Relaxed structures from a DFT study of atomic O adsorbed on bare CoSi2(111), ending in a Si-Co-Si trilayer

They can include metastable forms and reference structures, such as a clean host or a free molecule. Learned potentials proposed many of the starting structures, and made any amorphous part.

A slab (27 Co, 1 O and 54 Si atoms), relaxed in r2SCAN+rVV10 with the first 27 atoms held:
82
Lattice="11.2586 0 0 -5.6293 9.7502 0 0 0 25" pbc="T T F"
Si 0 0 5
Si 3.753 0 5
Si 7.506 0 5
Si -1.876 3.25 5
Si 1.876 3.25 5
Si 5.629 3.25 5
Si -3.753 6.5 5
Si 0 6.5 5
Si 3.753 6.5 5
Co 0 2.167 5.766
Co 3.753 2.167 5.766
Co 7.506 2.167 5.766
Co -1.876 5.417 5.766
Co 1.876 5.417 5.766
Co 5.629 5.417 5.766
Co -3.753 8.667 5.766
Co 0 8.667 5.766
Co 3.753 8.667 5.766
Si 1.876 1.083 6.532
Si 5.629 1.083 6.532
Si 9.382 1.083 6.532
Si 0 4.333 6.532
Si 3.753 4.333 6.532
Si 7.506 4.333 6.532
Si -1.876 7.583 6.532
Si 1.876 7.583 6.532
Si 5.629 7.583 6.532
Si -0.008 2.177 8.046
Si 3.757 2.15 8.043
Si 7.505 2.165 8.035
Si -1.878 5.422 8.032
Si 1.87 5.418 8.039
Si 5.644 5.418 8.043
Si -3.734 8.654 8.041
Si -0.008 8.664 8.032
Si 3.738 8.666 8.046
Co 1.874 1.071 8.834
Co 5.634 1.075 8.84
Co 9.375 1.086 8.85
Co 3.751 4.332 8.837
Co 7.513 4.331 8.839
Co 5.637 7.589 8.834
Co -0.003 4.359 8.865
Co -1.862 7.574 8.854
Co 1.85 7.57 8.864
Si 11.255 0 9.63
Si 1.877 3.244 9.572
Si 5.644 3.24 9.613
Si -1.876 3.251 9.641
Si -3.744 6.498 9.636
Si 3.756 6.5 9.57
Si -1.872 9.741 9.637
Si 1.874 9.745 9.642
Si -0.016 6.507 9.72
Si 1.879 1.068 11.125
Si 5.634 1.079 11.127
Si 9.377 1.083 11.145
Si 0.007 4.347 11.142
Si 3.808 4.298 11.125
Si 7.509 4.326 11.127
Si 1.866 7.565 11.142
Si 5.641 7.585 11.125
Si -1.853 7.566 11.155
Co 3.747 6.478 11.85
Co 5.653 3.232 11.912
Co -1.852 3.259 11.942
Co 1.889 3.261 11.852
Co -3.756 6.513 11.93
Co -5.623 9.743 11.927
Co -1.892 9.741 11.932
Co 1.878 9.719 11.942
Co -0.028 6.513 12.146
Si 3.773 8.659 12.549
Si 0.014 2.149 12.55
Si 3.759 2.155 12.556
Si 7.525 2.152 12.605
Si -1.977 5.383 12.6
Si 1.983 5.352 12.646
Si 5.639 5.412 12.555
Si -3.771 8.674 12.595
Si -0.023 8.765 12.601
O 0.938 5.955 13.709

A slab (27 Co and 54 Si atoms), relaxed in r2SCAN+rVV10 with the first 27 atoms held:
81
Lattice="11.2586 0 0 -5.6293 9.7502 0 0 0 25" pbc="T T F"
Si 0 0 5
Si 3.753 0 5
Si 7.506 0 5
Si -1.876 3.25 5
Si 1.876 3.25 5
Si 5.629 3.25 5
Si -3.753 6.5 5
Si 0 6.5 5
Si 3.753 6.5 5
Co 0 2.167 5.766
Co 3.753 2.167 5.766
Co 7.506 2.167 5.766
Co -1.876 5.417 5.766
Co 1.876 5.417 5.766
Co 5.629 5.417 5.766
Co -3.753 8.667 5.766
Co 0 8.667 5.766
Co 3.753 8.667 5.766
Si 1.876 1.083 6.532
Si 5.629 1.083 6.532
Si 9.382 1.083 6.532
Si 0 4.333 6.532
Si 3.753 4.333 6.532
Si 7.506 4.333 6.532
Si -1.876 7.583 6.532
Si 1.876 7.583 6.532
Si 5.629 7.583 6.532
Si 0.026 2.152 8.029
Si 3.769 2.181 8.032
Si 7.501 2.176 8.043
Si -1.886 5.417 8.043
Si 1.886 5.416 8.04
Si 5.63 5.416 8.024
Si -3.756 8.645 8.032
Si 0.002 8.666 7.956
Si 3.759 8.659 8.04
Co 9.411 1.099 8.832
Co 0.001 4.3 8.832
Co 3.759 4.333 8.848
Co 5.633 7.578 8.847
Co 5.628 1.027 8.893
Co 1.886 1.078 8.886
Co 7.497 4.338 8.851
Co -1.827 7.612 8.893
Co 1.823 7.615 8.887
Si 3.706 0.027 9.517
Si 7.593 0.045 9.597
Si 5.635 3.247 9.643
Si 1.875 3.26 9.647
Si 9.374 3.255 9.643
Si 0.004 6.402 9.597
Si -3.747 6.497 9.642
Si 3.752 6.501 9.633
Si 5.62 9.747 9.647
Co -0.061 8.703 10.443
Si 9.379 1.077 11.14
Si 0.003 4.34 11.14
Si 3.761 4.345 11.133
Si 7.476 4.35 11.149
Si 5.625 7.571 11.133
Si 1.927 1.056 11.195
Si 5.638 1.153 11.172
Si -1.932 7.542 11.172
Si 1.975 7.527 11.158
Co 0.009 0.028 11.947
Co 1.856 3.23 11.947
Co 9.376 3.253 11.935
Co 3.786 6.482 11.944
Co -0.016 6.558 11.894
Co 1.82 9.736 11.895
Co 5.624 3.214 11.983
Co -3.725 6.522 11.982
Si -0.038 2.189 12.572
Si 7.559 2.172 12.574
Si 3.718 2.295 12.607
Si -1.855 5.368 12.573
Si 1.869 5.401 12.58
Si 5.66 5.399 12.639
Si -3.879 8.632 12.605
Si 3.764 8.682 12.58
Si 0.358 8.461 12.91

A slab (27 Co, 1 O and 54 Si atoms), relaxed in rev-vdW-DF2 with the first 27 atoms held:
82
Lattice="11.3464 0 0 -5.6732 9.8263 0 0 0 25.195" pbc="T T F"
Si 0 0 5.039
Si 3.782 0 5.039
Si 7.564 0 5.039
Si -1.891 3.275 5.039
Si 1.891 3.275 5.039
Si 5.673 3.275 5.039
Si -3.782 6.551 5.039
Si 0 6.551 5.039
Si 3.782 6.551 5.039
Co 0 2.184 5.811
Co 3.782 2.184 5.811
Co 7.565 2.184 5.811
Co -1.891 5.459 5.811
Co 1.891 5.459 5.811
Co 5.673 5.459 5.811
Co -3.782 8.735 5.811
Co 0 8.735 5.811
Co 3.782 8.735 5.811
Si 1.891 1.091 6.583
Si 5.673 1.091 6.583
Si 9.455 1.091 6.583
Si 0 4.367 6.583
Si 3.782 4.367 6.583
Si 7.564 4.367 6.583
Si -1.891 7.642 6.583
Si 1.891 7.642 6.583
Si 5.673 7.642 6.583
Si 0.012 8.725 8.021
Si 0.039 2.165 8.096
Si 3.791 2.203 8.092
Si 7.572 2.198 8.105
Si -1.903 5.444 8.1
Si 1.892 5.455 8.094
Si 5.674 5.462 8.086
Si -3.795 8.719 8.091
Si 3.788 8.733 8.092
Co 9.493 1.108 8.917
Co -0.003 4.331 8.905
Co 3.78 4.363 8.908
Co 7.559 4.372 8.938
Co 5.675 7.647 8.921
Co 5.683 1.042 8.963
Co 1.913 1.076 9.019
Co -1.843 7.651 8.953
Co 1.842 7.674 8.96
Si 3.753 0.007 9.501
Si 7.664 0.039 9.682
Si 5.671 3.288 9.728
Si 0.008 6.457 9.683
Si 3.782 6.54 9.713
Si 7.563 6.549 9.727
Si 1.892 3.285 9.762
Si 9.447 3.275 9.75
Si 5.666 9.813 9.751
Co -0.103 8.793 10.553
Si 5.785 1.198 11.229
Si -0.027 4.405 11.224
Si 3.785 4.386 11.184
Si -1.951 7.554 11.249
Si 1.981 7.586 11.241
Si 5.646 7.617 11.196
Si 1.853 1.12 11.338
Si 9.45 1.09 11.252
Si 7.529 4.385 11.263
Co -0.027 6.622 12.016
Co 1.841 9.809 12.009
Co -0.006 0.024 12.087
Co 5.644 3.224 12.098
Co -1.893 3.278 12.07
Co 1.852 3.369 12.066
Co 3.808 6.516 12.059
Co -3.758 6.599 12.104
O 3.285 0.758 12.291
Si -0.001 2.235 12.714
Si 7.615 2.198 12.738
Si -1.874 5.415 12.722
Si 1.863 5.512 12.749
Si 3.774 8.725 12.711
Si 3.707 2.36 12.795
Si 5.7 5.441 12.768
Si -4.196 8.54 12.981
Si 0.374 8.527 13.036

A slab (27 Co, 1 O and 54 Si atoms), relaxed in vdW-DF2 with the first 27 atoms held:
82
Lattice="11.6053 0 0 -5.8027 10.0505 0 0 0 25.77" pbc="T T F"
Si 0 0 5.154
Si 3.869 0 5.154
Si 7.737 0 5.154
Si -1.934 3.35 5.154
Si 1.934 3.35 5.154
Si 5.802 3.35 5.154
Si -3.869 6.7 5.154
Si 0 6.7 5.154
Si 3.869 6.7 5.154
Co 0 2.234 5.944
Co 3.869 2.234 5.944
Co 7.737 2.234 5.944
Co -1.934 5.584 5.944
Co 1.934 5.584 5.944
Co 5.802 5.584 5.944
Co -3.869 8.934 5.944
Co 0 8.934 5.944
Co 3.869 8.934 5.944
Si 1.934 1.116 6.733
Si 5.802 1.116 6.733
Si 9.671 1.116 6.733
Si 0 4.466 6.733
Si 3.869 4.466 6.733
Si 7.737 4.466 6.733
Si -1.934 7.817 6.733
Si 1.934 7.817 6.733
Si 5.802 7.817 6.733
Si 0.011 8.921 8.201
Si 0.045 2.218 8.27
Si 3.879 2.246 8.274
Si 7.751 2.25 8.282
Si -1.944 5.563 8.278
Si 1.931 5.577 8.273
Si 5.798 5.586 8.265
Si -3.881 8.923 8.277
Si 3.871 8.938 8.273
Co 9.717 1.14 9.127
Co -0.001 4.426 9.118
Co 3.859 4.455 9.117
Co 5.801 7.824 9.135
Co 1.951 1.105 9.249
Co 5.829 1.059 9.161
Co 7.729 4.472 9.152
Co -1.878 7.817 9.153
Co 1.878 7.85 9.181
Si 3.839 0.007 9.691
Si 7.843 0.038 9.912
Si 0.008 6.611 9.922
Si 1.929 3.364 10.033
Si 5.798 3.357 9.967
Si 9.657 3.352 9.993
Si -3.869 6.703 9.964
Si 3.866 6.682 9.957
Si 5.79 10.034 9.989
Co -0.199 9.044 10.872
Si 3.87 4.477 11.444
Si 9.661 1.121 11.522
Si 5.952 1.242 11.485
Si -0.057 4.52 11.487
Si 7.69 4.495 11.539
Si -2.006 7.703 11.517
Si 2.019 7.763 11.52
Si 5.773 7.803 11.467
Si 1.84 1.186 11.603
Co 3.897 6.657 12.344
Co -0.029 6.774 12.309
Co 1.893 10.027 12.284
Co -0.015 0.039 12.387
Co 5.775 3.295 12.393
Co 9.657 3.357 12.36
Co 1.868 3.517 12.39
Co -3.857 6.762 12.399
O 3.283 0.928 12.544
Si -0.004 2.313 13.047
Si -1.927 5.545 13.045
Si 3.856 8.917 13.026
Si 7.789 2.241 13.058
Si 3.781 2.473 13.146
Si 5.829 5.559 13.082
Si 1.903 5.689 13.101
Si -4.349 8.713 13.328
Si 0.388 8.726 13.355

A slab (27 Co, 1 O and 54 Si atoms), relaxed in RPBE with the first 27 atoms held:
82
Lattice="11.4353 0 0 -5.7177 9.9033 0 0 0 25.3925" pbc="T T F"
Si 0 0 5.079
Si 3.812 0 5.079
Si 7.624 0 5.079
Si -1.905 3.301 5.079
Si 1.905 3.301 5.079
Si 5.717 3.301 5.079
Si -3.812 6.602 5.079
Si 0 6.602 5.079
Si 3.812 6.602 5.079
Co 0 2.201 5.856
Co 3.812 2.201 5.856
Co 7.624 2.201 5.856
Co -1.906 5.502 5.856
Co 1.905 5.502 5.856
Co 5.717 5.502 5.856
Co -3.812 8.803 5.856
Co 0 8.803 5.856
Co 3.812 8.803 5.856
Si 1.905 1.1 6.635
Si 5.717 1.1 6.635
Si 9.529 1.1 6.635
Si 0 4.401 6.635
Si 3.812 4.401 6.635
Si 7.624 4.401 6.635
Si -1.906 7.702 6.635
Si 1.905 7.702 6.635
Si 5.717 7.702 6.635
Si 5.718 5.505 8.149
Si 0.011 8.793 8.082
Si 0.042 2.181 8.16
Si 3.822 2.219 8.155
Si 7.633 2.216 8.168
Si -1.918 5.486 8.163
Si 1.907 5.498 8.157
Si -3.824 8.788 8.154
Si 3.817 8.802 8.156
Co 5.73 1.051 9.03
Co 9.569 1.118 8.986
Co -0.003 4.364 8.973
Co 3.81 4.397 8.975
Co 7.617 4.406 9.006
Co -1.857 7.709 9.021
Co 1.856 7.734 9.027
Co 5.72 7.708 8.988
Co 1.928 1.085 9.091
Si 3.783 0.007 9.567
Si 7.726 0.04 9.757
Si 1.906 3.312 9.837
Si 5.715 3.314 9.802
Si 9.52 3.302 9.823
Si 0.008 6.505 9.756
Si 3.812 6.591 9.784
Si 7.621 6.6 9.8
Si 5.71 9.891 9.828
Co -0.106 8.864 10.636
Si 9.525 1.1 11.34
Si 5.841 1.212 11.312
Si -0.029 4.44 11.312
Si 3.813 4.422 11.269
Si -1.967 7.6 11.33
Si 1.998 7.646 11.324
Si 5.69 7.677 11.279
Si 1.866 1.133 11.436
Si 7.586 4.418 11.35
Co 3.838 6.57 12.146
Co -0.029 6.673 12.111
Co 1.859 9.887 12.104
Co -0.009 0.026 12.182
Co 5.686 3.249 12.191
Co 9.526 3.304 12.161
Co 1.865 3.399 12.157
Co -3.79 6.648 12.197
O 3.298 0.766 12.404
Si 7.673 2.217 12.817
Si -0.002 2.256 12.793
Si -1.891 5.457 12.8
Si 5.74 5.483 12.845
Si 1.88 5.558 12.826
Si 3.805 8.789 12.788
Si 3.731 2.381 12.872
Si -4.257 8.591 13.082
Si 0.409 8.576 13.139

A slab (27 Co and 54 Si atoms), relaxed in vdW-DF2 with the first 27 atoms held:
81
Lattice="11.6053 0 0 -5.8027 10.0505 0 0 0 25.77" pbc="T T F"
Si 0 0 5.154
Si 3.869 0 5.154
Si 7.737 0 5.154
Si -1.934 3.35 5.154
Si 1.934 3.35 5.154
Si 5.802 3.35 5.154
Si -3.869 6.7 5.154
Si 0 6.7 5.154
Si 3.869 6.7 5.154
Co 0 2.234 5.944
Co 3.869 2.234 5.944
Co 7.737 2.234 5.944
Co -1.934 5.584 5.944
Co 1.934 5.584 5.944
Co 5.802 5.584 5.944
Co -3.869 8.934 5.944
Co 0 8.934 5.944
Co 3.869 8.934 5.944
Si 1.934 1.116 6.733
Si 5.802 1.116 6.733
Si 9.671 1.116 6.733
Si 0 4.466 6.733
Si 3.869 4.466 6.733
Si 7.737 4.466 6.733
Si -1.934 7.817 6.733
Si 1.934 7.817 6.733
Si 5.802 7.817 6.733
Si 0.007 8.931 8.197
Si 0.034 2.215 8.264
Si 3.889 2.242 8.278
Si 7.738 2.246 8.286
Si -1.944 5.577 8.286
Si 1.936 5.577 8.287
Si 5.8 5.585 8.266
Si -3.865 8.915 8.278
Si 3.876 8.936 8.288
Co 9.71 1.148 9.111
Co -0.008 4.419 9.111
Co 3.867 4.463 9.133
Co 7.726 4.473 9.143
Co 5.806 7.82 9.134
Co 1.937 1.116 9.173
Co 5.821 1.053 9.161
Co -1.869 7.834 9.16
Co 1.871 7.854 9.182
Si 3.813 0.033 9.799
Si 7.835 0.044 9.905
Si 0.011 6.594 9.905
Si 11.597 0.006 9.975
Si 5.804 3.343 9.962
Si 1.924 3.355 9.978
Si 9.656 3.359 9.981
Si -3.861 6.703 9.961
Si 3.871 6.698 9.96
Co -0.179 9.037 10.876
Si 9.665 1.117 11.5
Si 5.852 1.211 11.53
Si -0.004 4.474 11.499
Si 3.874 4.467 11.498
Si 7.696 4.49 11.528
Si -1.991 7.724 11.527
Si 2.042 7.755 11.528
Si 5.807 7.814 11.498
Si 2.019 1.075 11.581
Co 0.005 0.04 12.335
Co 1.902 3.337 12.339
Co 9.66 3.356 12.341
Co 0.005 6.75 12.264
Co 3.919 6.672 12.328
Co 1.896 10.021 12.263
Co 5.784 3.305 12.375
Co -3.838 6.737 12.374
Si 7.792 2.229 13.024
Si -0.042 2.262 13.024
Si -1.903 5.538 13.024
Si 1.932 5.562 13.022
Si 3.893 8.948 13.019
Si 3.814 2.382 13.082
Si 5.849 5.557 13.089
Si -4.033 8.896 13.091
Si 0.399 8.705 13.364
